Relaxed point defects in FeOs3Nb4Sb4 (P-43m)

Each is one defect in a periodic cell, named by the atoms that it adds and removes. Nearby atoms may have rearranged, and its site needn't be the most stable one. Unless it was free, the lattice is the bulk crystal's, which may come from another functional.

One Nb vacancy (Fe4Nb15Os12Sb16, charge -1, atomic moments summing to 1.9 μB), loosely relaxed in r2SCAN:
47
Lattice="6.138 -6.138 -6.138 6.138 6.138 -6.138 6.138 -6.138 6.138" pbc="T T T"
Os 9.215 -0.009 -9.208
Sb 7.643 -4.642 -7.595
Sb 13.762 -4.642 -7.63
Sb 10.771 -1.514 -7.627
Fe 12.261 -0.015 -6.158
Os 9.203 -3.038 -6.12
Sb 10.768 -4.655 -4.659
Sb 7.626 -1.466 -4.656
Sb 13.769 -1.497 -4.656
Sb 7.64 -7.57 -4.641
Nb 10.752 -7.644 -4.63
Sb 4.687 -4.642 -4.64
Nb 13.796 -4.631 -4.629
Nb 10.752 -1.517 -4.613
Nb 7.653 1.539 -4.629
Os 12.275 -3.075 -3.084
Os 6.161 -3.037 -3.079
Os 3.073 -0.009 -3.068
Os 9.206 0.01 -3.076
Os 6.133 3.068 -3.074
Os 9.244 -6.161 -3.039
Nb 13.775 -7.662 -1.506
Nb 7.652 -7.644 -1.531
Sb 10.781 -7.638 -1.502
Sb 7.623 -4.656 -1.514
Nb 4.641 -4.64 -1.536
Nb 10.753 -4.623 -1.53
Sb 13.769 -4.648 -1.499
Sb 4.654 -1.514 -1.51
Nb 7.669 -1.517 -1.53
Sb 10.772 -1.51 -1.51
Nb 13.784 -1.514 -1.514
Nb 4.607 1.497 -1.503
Os 9.211 -9.211 -0.001
Fe 12.269 -6.144 -0.013
Os 3.07 -3.07 -0.01
Os 9.199 -3.076 -0.007
Fe 6.124 -0.015 -0.021
Fe 12.248 -0.032 -0.034
Nb 10.776 -7.662 1.492
Sb 4.651 -4.642 1.48
Nb 7.653 -4.631 1.513
Sb 10.783 -4.648 1.487
Sb 7.627 -1.497 1.486
Nb 10.768 -1.514 1.502
Os 6.143 -3.073 3.067
Nb 4.63 -4.624 4.624

One Nb vacancy (Fe4Nb15Os12Sb16, charge -2, atomic moments summing to 2.8 μB), relaxed in r2SCAN:
47
Lattice="6.138 -6.138 -6.138 6.138 6.138 -6.138 6.138 -6.138 6.138" pbc="T T T"
Nb 7.666 -1.526 -7.651
Sb 10.802 -1.48 -7.654
Sb 7.641 -4.636 -7.569
Os 9.265 -3.013 -6.189
Os 15.35 -3.079 -6.139
Os 9.196 3.068 -6.139
Sb 10.741 -4.652 -4.657
Sb 7.625 -1.542 -4.656
Sb 13.769 -1.499 -4.657
Sb 7.643 -7.564 -4.639
Nb 10.754 -7.645 -4.62
Sb 4.712 -4.636 -4.641
Nb 13.791 -4.632 -4.634
Nb 4.631 -1.526 -4.616
Nb 10.755 -1.518 -4.639
Nb 7.65 1.511 -4.632
Os 15.348 -6.137 -3.087
Os 12.273 -3.078 -3.084
Os 9.198 -0.001 -3.085
Os 6.143 3.067 -3.086
Os 9.263 -6.188 -3.019
Os 6.092 -3.013 -3.017
Nb 7.662 -7.645 -1.528
Sb 10.802 -7.65 -1.48
Sb 7.624 -4.652 -1.542
Sb 13.769 -4.651 -1.501
Nb 4.628 -4.621 -1.527
Nb 10.757 -4.628 -1.525
Sb 4.628 -1.48 -1.479
Nb 7.644 -1.518 -1.527
Sb 10.761 -1.517 -1.521
Nb 13.775 -1.511 -1.516
Nb 4.617 1.517 -1.516
Sb 7.627 1.493 -1.496
Nb 10.766 1.5 -1.517
Fe 6.139 -6.14 -0.014
Fe 12.278 -6.142 -0.004
Os 9.198 -3.078 -0.009
Fe 6.13 -0.002 -0.005
Fe 12.24 -0.045 -0.042
Sb 10.781 -4.651 1.486
Sb 4.648 -4.645 1.483
Nb 7.648 -4.632 1.509
Sb 7.626 -1.499 1.486
Nb 10.766 -1.511 1.493
Os 9.195 -6.137 3.066
Os 6.143 -3.079 3.068

One Sb vacancy (Fe4Nb16Os12Sb15, charge -3), loosely relaxed in r2SCAN:
47
Lattice="6.138 -6.138 -6.138 6.138 6.138 -6.138 6.138 -6.138 6.138" pbc="T T T"
Sb 10.792 -1.492 -7.654
Nb 13.79 -1.516 -7.667
Sb 7.616 1.502 -7.616
Os 9.205 -3.073 -6.165
Fe 6.16 -6.06 -6.092
Fe 12.263 -6.128 -6.136
Fe 6.166 -0.027 -6.123
Os 9.204 3.057 -6.14
Sb 10.752 -4.651 -4.657
Nb 7.628 -4.646 -4.65
Sb 4.684 1.485 -4.654
Sb 7.621 4.631 -4.668
Nb 13.762 -4.602 -4.609
Sb 16.895 -4.645 -4.644
Nb 4.628 -1.515 -4.619
Sb 7.648 -1.512 -4.634
Nb 10.764 -1.518 -4.614
Nb 7.696 1.48 -4.598
Os 12.286 -9.187 -3.08
Os 9.192 -6.161 -3.086
Os 15.333 -6.13 -3.073
Os 6.134 -3.073 -3.073
Os 12.252 -3.089 -3.106
Os 9.254 0.021 -3.083
Os 6.156 3.051 -3.072
Sb 10.788 -7.613 -1.49
Nb 13.787 -7.644 -1.515
Nb 4.622 -4.622 -1.526
Sb 7.638 -4.642 -1.509
Nb 10.756 -4.573 -1.523
Sb 4.651 -1.494 -1.491
Nb 7.792 -1.529 -1.524
Nb 13.604 -1.505 -1.517
Nb 4.624 1.502 -1.524
Sb 7.637 1.468 -1.468
Nb 10.774 1.499 -1.508
Os 9.201 -9.194 -0.001
Fe 6.15 -6.129 -0.028
Os 9.223 -3.097 0.02
Nb 10.767 -1.507 1.425
Sb 7.621 -7.613 1.494
Sb 4.696 -4.65 1.479
Nb 7.679 -4.605 1.494
Nb 4.617 -1.514 1.501
Sb 7.633 -1.475 1.466
Os 9.205 -6.135 3.063
Sb 7.631 -4.651 4.621

One Sb vacancy (Fe4Nb16Os12Sb15, charge -4, atomic moments summing to 0.9 μB), relaxed in r2SCAN:
47
Lattice="6.138 -6.138 -6.138 6.138 6.138 -6.138 6.138 -6.138 6.138" pbc="T T T"
Nb 10.762 -4.61 -7.66
Nb 13.793 -1.52 -7.653
Sb 13.771 -4.651 -7.622
Sb 10.794 -1.477 -7.647
Sb 7.628 1.5 -7.614
Os 9.211 -3.06 -6.16
Fe 6.22 -6.061 -6.067
Fe 12.264 -6.114 -6.128
Os 15.327 -3.071 -6.124
Sb 7.629 -1.499 -4.655
Sb 4.671 1.497 -4.654
Nb 7.657 -4.623 -4.626
Sb 10.761 -4.638 -4.649
Nb 13.76 -4.605 -4.609
Sb 13.751 -1.482 -4.635
Nb 7.661 1.507 -4.627
Nb 10.753 -1.507 -4.542
Os 9.214 -6.168 -3.069
Os 15.34 -6.12 -3.084
Os 6.126 -3.061 -3.073
Os 12.267 -3.097 -3.068
Os 9.184 0.021 -3.105
Os 6.147 3.069 -3.08
Sb 10.79 -7.681 -1.492
Nb 13.792 -7.65 -1.534
Nb 4.622 -4.611 -1.526
Sb 7.631 -4.644 -1.517
Nb 10.766 -4.617 -1.515
Sb 4.648 -1.475 -1.49
Nb 7.762 -1.515 -1.535
Nb 13.634 -1.489 -1.499
Nb 10.78 1.325 -1.507
Fe 12.28 -6.161 -0.006
Fe 6.15 -6.121 -0.015
Os 3.068 -3.065 -0.004
Os 9.216 -3.102 -0.015
Nb 10.784 -1.492 1.343
Sb 10.783 -10.776 1.486
Nb 10.751 -7.654 1.509
Sb 4.662 -4.645 1.486
Nb 7.674 -4.607 1.483
Sb 1.495 -1.495 1.487
Nb 4.632 -1.515 1.51
Sb 7.646 -1.482 1.465
Os 6.16 -3.07 3.045
Os 9.202 -6.123 3.059
Sb 7.635 -4.636 4.637

One interstitial Nb atom (Fe4Nb17Os12Sb16, charge +1, atomic moments summing to 1.9 μB), loosely relaxed in r2SCAN:
49
Lattice="6.138 -6.138 -6.138 6.138 6.138 -6.138 6.138 -6.138 6.138" pbc="T T T"
Nb 10.763 -1.511 -10.757
Sb 10.775 -1.507 -7.655
Nb 13.794 -1.53 -7.663
Nb 10.754 1.509 -7.652
Fe 6.156 -6.13 -6.127
Os 9.215 -3.068 -6.138
Fe 12.262 -0.016 -6.124
Os 9.206 3.063 -6.144
Nb 7.589 -4.688 -4.693
Sb 10.851 -4.71 -4.716
Nb 10.825 -1.456 -4.689
Sb 7.575 -1.442 -4.708
Sb 13.78 -7.643 -4.62
Sb 4.634 -4.632 -4.634
Nb 13.8 -4.624 -4.631
Nb 7.652 1.501 -4.631
Sb 7.644 4.624 -4.638
Os 9.2 -6.133 -3.082
Os 15.345 -6.138 -3.071
Os 6.144 -3.067 -3.066
Nb 9.212 -3.079 -3.066
Os 12.271 -3.058 -3.085
Os 3.073 0 -3.074
Os 9.21 -0.009 -3.071
Os 6.139 3.062 -3.075
Sb 10.771 -7.635 -1.51
Nb 13.783 -7.644 -1.512
Nb 10.824 -4.673 -1.458
Sb 13.777 -4.634 -1.509
Nb 1.525 -1.511 -1.519
Sb 4.627 -1.507 -1.506
Nb 7.593 -1.457 -1.456
Sb 1.51 1.506 -1.511
Nb 4.63 1.509 -1.527
Sb 7.644 1.505 -1.507
Sb 7.564 -4.712 -1.429
Sb 10.851 -1.43 -1.43
Os 9.211 -9.21 -0.011
Fe 12.271 -6.148 -0.01
Os 9.196 -3.057 -0.01
Fe 6.156 -0.014 -0.018
Sb 7.661 -7.643 1.498
Nb 10.769 -7.645 1.501
Sb 4.636 -4.633 1.5
Nb 7.651 -4.624 1.52
Sb 10.773 -4.634 1.495
Nb 4.619 -1.529 1.512
Os 6.134 -3.071 3.068
Nb 4.626 -4.623 4.62

One interstitial Nb atom (Fe4Nb17Os12Sb16, charge +3), loosely relaxed in r2SCAN:
49
Lattice="6.138 -6.138 -6.138 6.138 6.138 -6.138 6.138 -6.138 6.138" pbc="T T T"
Nb 10.747 -1.521 -10.736
Os 9.207 0.006 -9.205
Sb 10.768 -1.511 -7.652
Nb 13.79 -1.535 -7.668
Nb 10.743 1.514 -7.659
Nb 7.644 -1.506 -7.637
Os 9.208 3.059 -6.155
Fe 6.166 -6.109 -6.116
Os 9.21 -3.077 -6.12
Fe 6.143 -0.016 -6.135
Fe 12.258 -0.028 -6.118
Nb 7.571 -4.723 -4.711
Sb 10.852 -4.71 -4.73
Sb 7.588 -1.46 -4.696
Nb 10.849 -1.427 -4.706
Sb 13.777 -7.638 -4.605
Nb 13.81 -4.61 -4.625
Sb 16.897 -4.627 -4.633
Nb 4.645 -1.507 -4.637
Nb 7.648 1.485 -4.634
Sb 7.636 4.593 -4.646
Os 9.18 -6.119 -3.102
Os 6.165 -3.079 -3.073
Os 12.252 -3.045 -3.095
Os 3.076 0.006 -3.074
Os 9.213 -0.027 -3.071
Os 6.13 3.058 -3.073
Nb 9.247 -3.113 -3.028
Nb 10.763 -10.742 -1.52
Sb 10.766 -7.626 -1.516
Sb 13.768 -4.631 -1.513
Nb 1.545 -1.52 -1.535
Sb 4.633 -1.511 -1.514
Nb 4.625 1.513 -1.537
Sb 7.644 1.513 -1.512
Sb 7.55 -4.715 -1.425
Nb 10.835 -4.692 -1.444
Nb 7.578 -1.43 -1.432
Sb 10.86 -1.412 -1.422
Os 9.21 -9.207 -0.02
Os 9.188 -3.047 -0.026
Fe 6.162 -0.026 -0.02
Sb 7.677 -7.638 1.495
Sb 4.632 -4.621 1.5
Nb 7.657 -4.608 1.532
Sb 10.769 -4.631 1.489
Nb 4.614 -1.531 1.507
Os 6.125 -3.068 3.068
Sb 7.649 -4.627 4.617

One interstitial Nb atom (Fe4Nb17Os12Sb16, charge -1), relaxed in r2SCAN:
49
Lattice="6.138 -6.138 -6.138 6.138 6.138 -6.138 6.138 -6.138 6.138" pbc="T T T"
Sb 10.777 -1.506 -7.652
Sb 7.652 1.501 -7.642
Nb 10.767 1.504 -7.647
Os 9.208 -3.071 -6.153
Fe 12.279 -6.125 -6.146
Nb 7.595 -4.66 -4.687
Sb 10.841 -4.695 -4.703
Nb 10.821 -1.484 -4.683
Sb 7.576 -1.446 -4.705
Sb 7.647 -7.637 -4.635
Sb 13.78 -7.644 -4.628
Nb 13.789 -4.634 -4.639
Sb 16.904 -4.634 -4.639
Sb 4.64 1.501 -4.629
Nb 7.655 1.509 -4.627
Sb 10.772 1.495 -4.635
Nb 4.635 4.631 -4.631
Os 9.209 -6.139 -3.072
Os 15.346 -6.14 -3.073
Os 6.128 -3.071 -3.073
Nb 9.205 -3.072 -3.076
Os 12.292 -3.071 -3.073
Os 9.209 -0.005 -3.073
Os 6.146 3.066 -3.073
Nb 7.656 -7.65 -1.522
Sb 10.774 -7.634 -1.507
Nb 13.783 -7.646 -1.515
Nb 10.816 -4.653 -1.466
Nb 1.512 -1.507 -1.509
Sb 4.629 -1.506 -1.505
Nb 7.599 -1.485 -1.461
Nb 4.634 1.505 -1.514
Sb 7.647 1.494 -1.509
Nb 10.762 1.507 -1.52
Sb 7.578 -4.695 -1.44
Sb 10.839 -1.449 -1.443
Os 9.208 -9.209 -0.01
Fe 12.275 -6.153 -0.007
Fe 6.135 -6.124 -0.002
Os 3.07 -3.071 0.002
Os 9.208 -3.071 0.01
Fe 12.278 -0.018 -0.004
Sb 7.653 -7.644 1.498
Nb 10.766 -7.647 1.501
Nb 7.642 -4.635 1.509
Nb 4.622 -1.513 1.513
Os 9.209 -6.14 3.065
Os 6.134 -3.07 3.066
Sb 7.643 -4.635 4.622

One interstitial Fe atom (Fe5Nb16Os12Sb16, charge +2, atomic moments summing to 1.8 μB), loosely relaxed in r2SCAN:
49
Lattice="6.138 -6.138 -6.138 6.138 6.138 -6.138 6.138 -6.138 6.138" pbc="T T T"
Nb 10.763 -1.513 -10.755
Nb 10.755 1.508 -7.656
Sb 10.777 -1.504 -7.641
Fe 6.152 -6.125 -6.13
Os 9.206 -3.073 -6.118
Fe 12.264 -0.015 -6.129
Nb 7.608 -4.669 -4.667
Sb 10.828 -4.679 -4.692
Sb 7.593 -1.463 -4.692
Nb 10.806 -1.477 -4.662
Nb 13.794 -4.63 -4.633
Sb 16.908 -4.639 -4.641
Sb 4.641 1.498 -4.638
Nb 7.655 1.504 -4.63
Sb 7.64 4.631 -4.642
Os 9.2 -6.101 -3.082
Os 15.345 -6.138 -3.071
Os 6.164 -3.079 -3.081
Fe 9.209 -3.074 -3.058
Os 12.256 -3.065 -3.079
Os 3.072 -0.005 -3.071
Os 9.215 -0.039 -3.079
Os 6.146 3.063 -3.071
Nb 7.652 -7.652 -1.52
Sb 10.775 -7.627 -1.507
Nb 13.788 -7.647 -1.519
Nb 10.789 -4.645 -1.488
Sb 13.773 -4.637 -1.506
Nb 1.525 -1.512 -1.518
Sb 4.649 -1.506 -1.507
Nb 7.628 -1.494 -1.485
Nb 4.628 1.506 -1.519
Sb 7.643 1.488 -1.507
Sb 7.585 -4.687 -1.449
Sb 10.835 -1.454 -1.447
Os 9.208 -9.208 -0.015
Fe 12.266 -6.13 -0.014
Os 3.071 -3.071 -0.004
Os 9.208 -3.071 -0.014
Fe 6.151 -0.012 -0.014
Nb 10.76 -7.651 1.506
Sb 7.647 -7.64 1.498
Sb 4.641 -4.637 1.497
Nb 7.652 -4.629 1.52
Nb 4.623 -1.507 1.507
Sb 7.641 -1.502 1.501
Os 6.131 -3.066 3.066
Nb 4.626 -4.625 4.619
Sb 7.641 -4.638 4.631

One interstitial Fe atom (Fe5Nb16Os12Sb16, charge +4, atomic moments summing to 1.7 μB), loosely relaxed in r2SCAN:
49
Lattice="6.138 -6.138 -6.138 6.138 6.138 -6.138 6.138 -6.138 6.138" pbc="T T T"
Nb 10.756 -1.517 -10.751
Nb 13.788 -1.522 -7.658
Nb 10.749 1.513 -7.66
Sb 10.772 -1.51 -7.645
Fe 6.165 -6.11 -6.116
Os 9.21 -3.072 -6.098
Fe 12.251 -0.029 -6.118
Os 9.207 3.064 -6.145
Nb 7.603 -4.692 -4.679
Sb 10.842 -4.701 -4.71
Sb 7.588 -1.455 -4.694
Nb 10.81 -1.452 -4.675
Sb 4.635 -4.632 -4.634
Nb 13.805 -4.618 -4.623
Nb 7.652 1.506 -4.63
Sb 7.643 4.621 -4.639
Os 9.2 -6.098 -3.082
Os 15.345 -6.138 -3.071
Os 6.185 -3.072 -3.072
Os 12.227 -3.063 -3.08
Os 9.21 -0.042 -3.073
Os 6.136 3.064 -3.075
Fe 9.236 -3.103 -3.045
Nb 10.768 -10.756 -1.514
Nb 13.793 -7.655 -1.519
Sb 10.77 -7.64 -1.511
Nb 10.8 -4.674 -1.481
Sb 13.773 -4.631 -1.511
Nb 1.531 -1.517 -1.526
Sb 4.637 -1.51 -1.51
Nb 7.608 -1.452 -1.471
Sb 1.509 1.506 -1.508
Nb 4.622 1.513 -1.532
Sb 7.646 1.509 -1.508
Sb 7.571 -4.702 -1.439
Sb 10.844 -1.433 -1.438
Os 9.201 -3.063 -0.053
Os 9.208 -9.207 -0.008
Fe 12.259 -6.124 -0.022
Fe 6.164 -0.029 -0.03
Nb 10.762 -7.655 1.512
Sb 7.649 -7.644 1.501
Sb 4.635 -4.629 1.502
Nb 7.658 -4.619 1.524
Sb 10.77 -4.631 1.493
Nb 4.624 -1.522 1.507
Sb 7.644 -1.506 1.506
Os 9.211 -6.138 3.063
Os 6.136 -3.069 3.065

One interstitial Fe atom (Fe5Nb16Os12Sb16, charge +1, atomic moments summing to 0.9 μB), relaxed in r2SCAN:
49
Lattice="6.138 -6.138 -6.138 6.138 6.138 -6.138 6.138 -6.138 6.138" pbc="T T T"
Nb 10.769 -1.51 -10.764
Nb 10.761 1.507 -7.651
Sb 10.781 -1.502 -7.643
Sb 7.642 1.498 -7.638
Fe 6.143 -6.134 -6.139
Os 9.208 -3.071 -6.133
Fe 12.271 -0.007 -6.138
Sb 10.826 -4.669 -4.689
Nb 7.624 -4.634 -4.657
Sb 7.592 -1.472 -4.689
Nb 10.792 -1.509 -4.656
Sb 7.644 -7.625 -4.638
Nb 10.761 -7.646 -4.626
Nb 13.794 -4.632 -4.634
Sb 4.643 1.499 -4.639
Nb 7.655 1.504 -4.626
Sb 10.775 1.484 -4.638
Os 9.208 -6.084 -3.073
Os 15.346 -6.14 -3.073
Os 6.149 -3.071 -3.073
Fe 9.209 -3.073 -3.072
Os 12.269 -3.071 -3.074
Os 9.209 -0.058 -3.072
Os 6.151 3.067 -3.073
Nb 7.656 -7.646 -1.521
Sb 10.776 -7.625 -1.506
Nb 13.786 -7.648 -1.521
Sb 7.593 -4.669 -1.455
Nb 10.79 -4.631 -1.492
Nb 1.517 -1.51 -1.512
Sb 4.639 -1.502 -1.5
Nb 7.626 -1.509 -1.49
Sb 10.826 -1.473 -1.455
Nb 4.631 1.507 -1.521
Sb 7.644 1.484 -1.506
Nb 10.761 1.504 -1.521
Os 9.208 -9.209 -0.015
Fe 12.272 -6.134 -0.01
Os 3.07 -3.071 0.007
Os 9.208 -3.071 -0.012
Fe 6.143 -0.007 -0.01
Sb 10.776 -10.777 1.495
Sb 7.643 -7.641 1.494
Nb 10.76 -7.648 1.505
Nb 7.647 -4.632 1.512
Sb 7.638 -1.502 1.499
Os 9.208 -6.14 3.065
Os 6.129 -3.071 3.065
Sb 7.638 -4.639 4.633

One interstitial Fe atom (Fe5Nb16Os12Sb16, charge +3, atomic moments summing to 2.7 μB), loosely relaxed in r2SCAN:
49
Lattice="6.138 -6.138 -6.138 6.138 6.138 -6.138 6.138 -6.138 6.138" pbc="T T T"
Nb 10.76 -1.514 -10.756
Nb 13.789 -1.519 -7.659
Nb 10.749 1.513 -7.657
Sb 10.777 -1.505 -7.645
Fe 6.153 -6.123 -6.128
Os 9.209 -3.071 -6.111
Fe 12.259 -0.025 -6.123
Os 9.207 3.064 -6.139
Nb 7.607 -4.674 -4.676
Sb 10.842 -4.692 -4.708
Sb 7.593 -1.462 -4.69
Nb 10.81 -1.463 -4.676
Sb 13.779 -7.639 -4.631
Sb 4.638 -4.636 -4.638
Nb 13.807 -4.62 -4.626
Nb 7.651 1.503 -4.63
Sb 7.641 4.629 -4.64
Os 9.199 -6.09 -3.083
Os 15.346 -6.137 -3.071
Os 6.172 -3.071 -3.072
Fe 9.226 -3.116 -3.055
Os 12.244 -3.064 -3.081
Os 9.21 -0.046 -3.072
Os 6.142 3.064 -3.075
Nb 13.792 -7.652 -1.518
Sb 10.773 -7.631 -1.508
Nb 10.8 -4.664 -1.481
Sb 13.773 -4.635 -1.507
Nb 1.525 -1.515 -1.522
Sb 4.637 -1.505 -1.505
Nb 7.607 -1.463 -1.471
Sb 1.505 1.502 -1.506
Nb 4.625 1.513 -1.532
Sb 7.643 1.502 -1.506
Sb 7.574 -4.692 -1.439
Sb 10.836 -1.448 -1.446
Os 9.209 -9.207 -0.013
Fe 12.268 -6.13 -0.013
Os 9.201 -3.064 -0.036
Fe 6.158 -0.025 -0.022
Nb 10.764 -7.652 1.511
Sb 7.65 -7.64 1.497
Sb 4.637 -4.636 1.5
Nb 7.655 -4.62 1.526
Sb 10.774 -4.635 1.492
Nb 4.622 -1.519 1.508
Os 9.21 -6.137 3.065
Os 6.131 -3.069 3.065
Nb 4.63 -4.624 4.624

One interstitial Sb atom (Fe4Nb16Os12Sb17, charge +1), loosely relaxed in r2SCAN:
49
Lattice="6.138 -6.138 -6.138 6.138 6.138 -6.138 6.138 -6.138 6.138" pbc="T T T"
Os 9.208 -0.003 -9.19
Nb 7.653 -1.491 -7.651
Nb 10.761 1.485 -7.651
Sb 13.807 -4.648 -7.626
Sb 10.774 -1.513 -7.613
Sb 7.644 1.507 -7.615
Fe 12.31 -6.132 -6.137
Os 9.21 -3.107 -6.137
Fe 6.148 -0.001 -6.14
Fe 12.269 -0.001 -6.14
Sb 16.894 -4.653 -4.658
Sb 7.645 -1.513 -4.664
Nb 10.858 -7.65 -4.617
Nb 7.557 -4.626 -4.613
Nb 13.827 -4.614 -4.61
Nb 10.759 -1.493 -4.63
Nb 7.653 1.488 -4.631
Sb 10.899 -4.535 -4.534
Sb 7.521 4.528 -4.531
Os 12.243 -9.172 -3.098
Os 9.208 -6.138 -3.088
Os 6.169 -3.106 -3.098
Os 12.303 -3.042 -3.051
Os 9.207 -0.003 -3.088
Os 6.109 3.036 -3.051
Os 3.069 -0.006 -3.038
Sb 13.645 -10.663 -1.608
Sb 4.772 -1.617 -1.604
Nb 7.65 -7.647 -1.5
Sb 10.776 -7.615 -1.497
Sb 7.641 -4.664 -1.496
Nb 10.764 -4.632 -1.5
Nb 7.693 -1.527 -1.533
Sb 10.751 -1.492 -1.484
Nb 13.679 -1.529 -1.526
Nb 4.739 1.52 -1.52
Nb 10.725 1.522 -1.534
Os 9.208 -9.185 0
Os 9.207 -3.096 0
Os 3.068 -3.036 -0.002
Sb 3.064 0 -0.031
Fe 12.246 -0.008 0
Sb 7.643 -7.614 1.499
Nb 10.761 -7.649 1.5
Sb 10.773 -4.668 1.502
Sb 4.635 -4.629 1.474
Nb 7.651 -4.634 1.5
Sb 7.663 -1.493 1.483
Nb 10.728 -1.531 1.529

One interstitial Sb atom (Fe4Nb16Os12Sb17, charge +2, atomic moments summing to 1 μB), loosely relaxed in r2SCAN:
49
Lattice="6.138 -6.138 -6.138 6.138 6.138 -6.138 6.138 -6.138 6.138" pbc="T T T"
Os 9.208 -0.003 -9.196
Nb 10.855 -4.603 -7.671
Nb 7.649 -1.49 -7.65
Nb 10.762 1.482 -7.65
Sb 10.778 -1.505 -7.616
Sb 7.641 1.495 -7.619
Fe 12.291 -6.135 -6.139
Os 9.212 -3.097 -6.136
Fe 6.139 -0.002 -6.14
Fe 12.274 -0.002 -6.139
Sb 16.903 -4.659 -4.661
Sb 7.642 -1.503 -4.661
Nb 10.838 -7.664 -4.604
Nb 7.582 -4.602 -4.588
Nb 13.824 -4.616 -4.614
Nb 10.762 -1.488 -4.631
Sb 4.635 1.476 -4.636
Nb 7.648 1.486 -4.632
Sb 10.893 -4.53 -4.53
Sb 7.527 4.519 -4.524
Os 9.206 -6.136 -3.087
Os 6.165 -3.105 -3.102
Os 9.207 -0.002 -3.084
Os 12.298 -3.042 -3.045
Os 3.068 -0.008 -3.037
Os 6.111 3.033 -3.043
Sb 13.652 -10.653 -1.615
Sb 4.765 -1.622 -1.607
Nb 13.707 -1.556 -1.551
Nb 7.652 -7.645 -1.491
Sb 10.776 -7.62 -1.498
Sb 7.638 -4.658 -1.492
Nb 10.76 -4.634 -1.491
Nb 7.69 -1.525 -1.529
Sb 10.761 -1.485 -1.48
Sb 7.66 1.488 -1.487
Nb 10.726 1.523 -1.532
Os 9.208 -9.196 0.001
Os 9.207 -3.085 -0.001
Os 3.067 -3.046 -0.005
Fe 0.007 -0.007 -0.001
Sb 3.056 0 -0.029
Sb 7.641 -7.621 1.496
Nb 10.76 -7.649 1.491
Sb 4.638 -4.636 1.475
Nb 7.651 -4.634 1.492
Sb 7.655 -1.49 1.484
Nb 10.73 -1.531 1.527
Os 6.107 -3.033 3.033

Nb in place of one Fe atom (Fe3Nb17Os12Sb16, charge +1), relaxed in r2SCAN:
48
Lattice="6.138 -6.138 -6.138 6.138 6.138 -6.138 6.138 -6.138 6.138" pbc="T T T"
Nb 10.653 -1.653 -10.619
Os 9.174 -0.013 -9.165
Sb 7.672 -4.613 -7.653
Nb 7.665 -1.494 -7.662
Sb 10.81 -1.478 -7.614
Sb 7.62 1.5 -7.614
Nb 18.311 -6.134 -6.134
Os 9.238 -3.046 -6.138
Sb 10.788 -4.665 -4.668
Sb 7.62 -1.501 -4.664
Nb 10.761 -1.522 -4.651
Sb 4.67 1.481 -4.663
Nb 7.739 -4.557 -4.554
Nb 13.786 -4.62 -4.615
Nb 4.623 -1.481 -4.618
Nb 7.666 1.491 -4.619
Sb 4.595 -4.547 -4.543
Os 9.231 -6.138 -3.051
Os 12.288 -3.119 -3.121
Os 3.093 -0.003 -3.093
Os 9.177 0.009 -3.115
Os 6.15 -3.02 -3.021
Os 6.136 3.036 -3.037
Nb 1.594 -1.581 -1.587
Sb 10.741 -1.588 -1.595
Nb 7.67 -7.662 -1.508
Sb 10.809 -7.623 -1.479
Sb 7.617 -4.663 -1.492
Nb 10.761 -4.659 -1.527
Nb 4.623 -4.62 -1.494
Sb 4.648 -1.476 -1.474
Nb 7.65 -1.521 -1.529
Nb 4.638 1.513 -1.518
Sb 7.628 1.469 -1.469
Os 9.18 -9.17 -0.011
Fe 6.139 -6.139 -0.005
Fe 12.275 -6.14 -0.002
Os 3.099 -3.094 -0.004
Os 9.183 -3.108 0.005
Fe 6.125 -0.001 -0.003
Sb 7.617 -7.616 1.49
Sb 4.672 -4.663 1.473
Nb 7.669 -4.617 1.503
Sb 1.533 -1.531 1.511
Nb 4.639 -1.516 1.513
Sb 7.627 -1.473 1.466
Os 6.137 -3.042 3.032
Nb 4.516 -4.492 4.476

Nb in place of one Fe atom (Fe3Nb17Os12Sb16, charge +3), loosely relaxed in r2SCAN:
48
Lattice="6.138 -6.138 -6.138 6.138 6.138 -6.138 6.138 -6.138 6.138" pbc="T T T"
Nb 13.822 -1.551 -7.671
Sb 10.827 -1.51 -7.636
Nb 10.79 1.464 -7.576
Os 9.263 -3.069 -6.155
Os 15.351 -3.086 -6.17
Fe 12.284 -0.018 -6.15
Os 9.217 3.057 -6.155
Nb 5.842 -5.825 -5.836
Sb 10.828 -4.664 -4.669
Nb 13.708 -4.673 -4.659
Sb 7.647 -1.498 -4.684
Sb 13.773 -1.499 -4.662
Sb 4.661 1.458 -4.66
Nb 10.779 -1.528 -4.641
Nb 7.666 1.502 -4.646
Nb 7.882 -4.534 -4.541
Sb 16.559 -4.299 -4.29
Os 15.344 -6.18 -3.077
Os 9.265 -6.144 -3.063
Os 6.168 -3.091 -3.085
Os 12.287 -3.074 -3.079
Os 9.2 -0.005 -3.13
Os 6.157 3.012 -3.066
Nb 7.663 -1.55 -1.552
Sb 13.777 -10.759 -1.51
Nb 13.806 -7.654 -1.535
Sb 10.822 -7.636 -1.504
Sb 7.636 -4.695 -1.489
Nb 10.776 -4.633 -1.533
Sb 13.767 -4.65 -1.493
Sb 4.658 -1.5 -1.497
Sb 10.783 -1.488 -1.494
Sb 7.631 1.442 -1.498
Nb 4.637 1.494 -1.533
Fe 12.284 -6.163 -0.011
Os 9.2 -3.122 -0.022
Fe 6.149 -0.017 -0.013
Sb 4.667 -4.668 1.447
Sb 7.632 -1.509 1.448
Nb 10.805 -7.571 1.469
Nb 7.665 -4.645 1.492
Sb 1.504 -1.5 1.499
Nb 4.636 -1.529 1.494
Nb 10.68 -1.721 1.594
Os 6.143 -3.07 3.007
Os 9.205 -6.153 3.065
Nb 4.549 -4.543 4.406
Nb 7.654 -7.646 4.616
